Relaxed crystal structures

BaAu3Ge (P4/nmm), relaxed in r2SCAN:
{"group": "P4/nmm", "origin": 2, "cell": {"a": 6.538, "c": 5.497}, "sites": [["Ba", "2a", 0.75, 0.25, 0], ["Au", "2c", 0.25, 0.25, 0.1764], ["Au", "4e", 0, 0, 0.5], ["Ge", "2c", 0.25, 0.25, 0.7145]]}

BaPt3Ge (P4/nmm), relaxed in r2SCAN:
{"group": "P4/nmm", "origin": 2, "cell": {"a": 6.078, "c": 5.526}, "sites": [["Ba", "2a", 0.75, 0.25, 0], ["Pt", "2c", 0.25, 0.25, 0.1681], ["Pt", "4e", 0, 0, 0.5], ["Ge", "2c", 0.25, 0.25, 0.734]]}

Na3LiBa (I4mm), relaxed in r2SCAN:
{"group": "I4mm", "cell": {"a": 5.336, "c": 14.666}, "sites": [["Ba", "2a", 0, 0, 0], ["Li", "2a", 0, 0, 0.601], ["Na", "2a", 0, 0, 0.3867], ["Na", "4b", 0, 0.5, 0.2338]]}

Li3BaMg (I4mm), relaxed in r2SCAN:
{"group": "I4mm", "cell": {"a": 5.303, "c": 11.209}, "sites": [["Ba", "2a", 0, 0, 0], ["Mg", "2a", 0, 0, 0.6301], ["Li", "2a", 0, 0, 0.3617], ["Li", "4b", 0, 0.5, 0.2498]]}

Li3BaMg (C2), relaxed in r2SCAN:
{"group": "C2", "cell": {"a": 6.43, "b": 11.015, "c": 12.953, "beta": 99.25}, "sites": [["Ba", "2a", 0, 0, 0], ["Ba", "4c", 0.1122, 0.0002, 0.3614], ["Mg", "2a", 0, 0.6632, 0], ["Li", "2a", 0, 0.3393, 0], ["Li", "4c", 0.5603, 0.0016, 0.2016], ["Li", "4c", 0.3043, 0.2514, 0.1927], ["Li", "4c", 0.3071, 0.7501, 0.1924], ["Mg", "4c", 0.1165, 0.3306, 0.4015], ["Li", "4c", 0.1172, 0.6772, 0.4045]]}

NaLi3Ba (Cm), relaxed in r2SCAN:
{"group": "Cm", "cell": {"a": 6.639, "b": 11.562, "c": 13.477, "beta": 99.49}, "sites": [["Ba", "2a", 0, 0, 0], ["Ba", "2a", 0.127, 0, 0.3549], ["Ba", "2a", 0.871, 0, 0.6231], ["Li", "4b", 0.0009, 0.3384, 0.0036], ["Na", "2a", 0.5738, 0, 0.2038], ["Li", "4b", 0.313, 0.2498, 0.1909], ["Li", "2a", 0.4315, 0, 0.7959], ["Na", "4b", 0.6852, 0.2504, 0.8015], ["Li", "4b", 0.1247, 0.3131, 0.4013], ["Li", "4b", 0.8709, 0.3322, 0.585]]}

Li3BaMg (Cm), relaxed in r2SCAN:
{"group": "Cm", "cell": {"a": 6.432, "b": 11.109, "c": 12.921, "beta": 99.59}, "sites": [["Ba", "2a", 0, 0, 0], ["Ba", "2a", 0.1169, 0, 0.3608], ["Ba", "2a", 0.8798, 0, 0.642], ["Li", "4b", 0.0027, 0.3387, 0.0034], ["Mg", "2a", 0.5627, 0, 0.2013], ["Li", "4b", 0.3079, 0.2506, 0.1937], ["Li", "2a", 0.4344, 0, 0.8006], ["Mg", "4b", 0.6913, 0.2505, 0.8119], ["Li", "4b", 0.1152, 0.3277, 0.4017], ["Li", "4b", 0.8794, 0.3188, 0.6032]]}

LiBaMg3 (C2), relaxed in r2SCAN:
{"group": "C2", "cell": {"a": 6.372, "b": 10.926, "c": 13.032, "beta": 98.36}, "sites": [["Ba", "2a", 0, 0, 0], ["Ba", "4c", 0.1107, 0.0008, 0.3607], ["Li", "2a", 0, 0.6646, 0], ["Mg", "2a", 0, 0.3342, 0], ["Mg", "4c", 0.5591, -0.0001, 0.1985], ["Mg", "4c", 0.3077, 0.25, 0.194], ["Mg", "4c", 0.3054, 0.7497, 0.1942], ["Li", "4c", 0.1124, 0.3241, 0.4015], ["Mg", "4c", 0.1155, 0.6707, 0.4018]]}

Li3BaCd (Fmm2), relaxed in r2SCAN:
{"group": "Fmm2", "cell": {"a": 6.044, "b": 25.177, "c": 11.15}, "sites": [["Li", "4a", 0, 0, 0], ["Li", "8c", 0, 0.1019, 0.1686], ["Li", "8c", 0, 0.2047, 0.3669], ["Li", "16e", 0.2467, 0.0947, 0.4123], ["Ba", "4a", 0, 0, 0.6645], ["Ba", "8c", 0, 0.1879, 0.6651], ["Cd", "4a", 0, 0, 0.3342], ["Cd", "8c", 0, 0.1899, 0.9888]]}

Li3BaCd (Cm), relaxed in r2SCAN:
{"group": "Cm", "cell": {"a": 6.312, "b": 10.736, "c": 12.819, "beta": 99.26}, "sites": [["Ba", "2a", 0, 0, 0], ["Ba", "2a", 0.1137, 0, 0.3512], ["Ba", "2a", 0.8827, 0, 0.6359], ["Cd", "4b", -0.0018, 0.3412, -0.0039], ["Cd", "2a", 0.5603, 0, 0.1965], ["Li", "4b", 0.3042, 0.2505, 0.1759], ["Li", "2a", 0.4367, 0, 0.8028], ["Li", "4b", 0.6924, 0.2499, 0.8178], ["Li", "4b", 0.1158, 0.3351, 0.3863], ["Li", "4b", 0.8795, 0.323, 0.5895]]}

Li3BaMg (Cm), relaxed in PBEsol:
{"group": "Cm", "cell": {"a": 6.294, "b": 10.825, "c": 12.686, "beta": 99.25}, "sites": [["Ba", "2a", 0, 0, 0], ["Ba", "2a", 0.1125, 0, 0.353], ["Ba", "2a", 0.8913, 0, 0.634], ["Li", "4b", -0.0003, 0.3385, -0.0037], ["Mg", "2a", 0.5593, 0, 0.1951], ["Li", "4b", 0.3057, 0.2502, 0.188], ["Li", "2a", 0.4438, 0, 0.7923], ["Li", "4b", 0.696, 0.2504, 0.8012], ["Li", "4b", 0.1192, 0.3276, 0.3964], ["Mg", "4b", 0.8813, 0.3281, 0.5911]]}

Li3BaMg (Cm), relaxed in r2SCAN:
{"group": "Cm", "cell": {"a": 6.43, "b": 10.974, "c": 12.941, "beta": 99.11}, "sites": [["Ba", "2a", 0, 0, 0], ["Ba", "2a", 0.116, 0, 0.3529], ["Ba", "2a", 0.888, 0, 0.6351], ["Li", "4b", -0.0014, 0.3396, -0.0047], ["Mg", "2a", 0.5617, 0, 0.1949], ["Li", "4b", 0.3049, 0.2506, 0.1866], ["Li", "2a", 0.4394, 0, 0.7916], ["Li", "4b", 0.6934, 0.2509, 0.8009], ["Li", "4b", 0.1183, 0.3274, 0.3978], ["Mg", "4b", 0.88, 0.3282, 0.5919]]}

Li3BaMg (C2), relaxed in r2SCAN:
{"group": "C2", "cell": {"a": 6.386, "b": 11.154, "c": 12.945, "beta": 99.82}, "sites": [["Ba", "2a", 0, 0, 0], ["Ba", "4c", 0.1236, 0.0007, 0.358], ["Mg", "2a", 0, 0.6665, 0], ["Li", "2a", 0, 0.3378, 0], ["Mg", "4c", 0.568, 0.0016, 0.1991], ["Li", "4c", 0.3134, 0.2513, 0.1906], ["Li", "4c", 0.3125, 0.7507, 0.1904], ["Li", "4c", 0.126, 0.3275, 0.3999], ["Li", "4c", 0.1272, 0.6745, 0.4016]]}
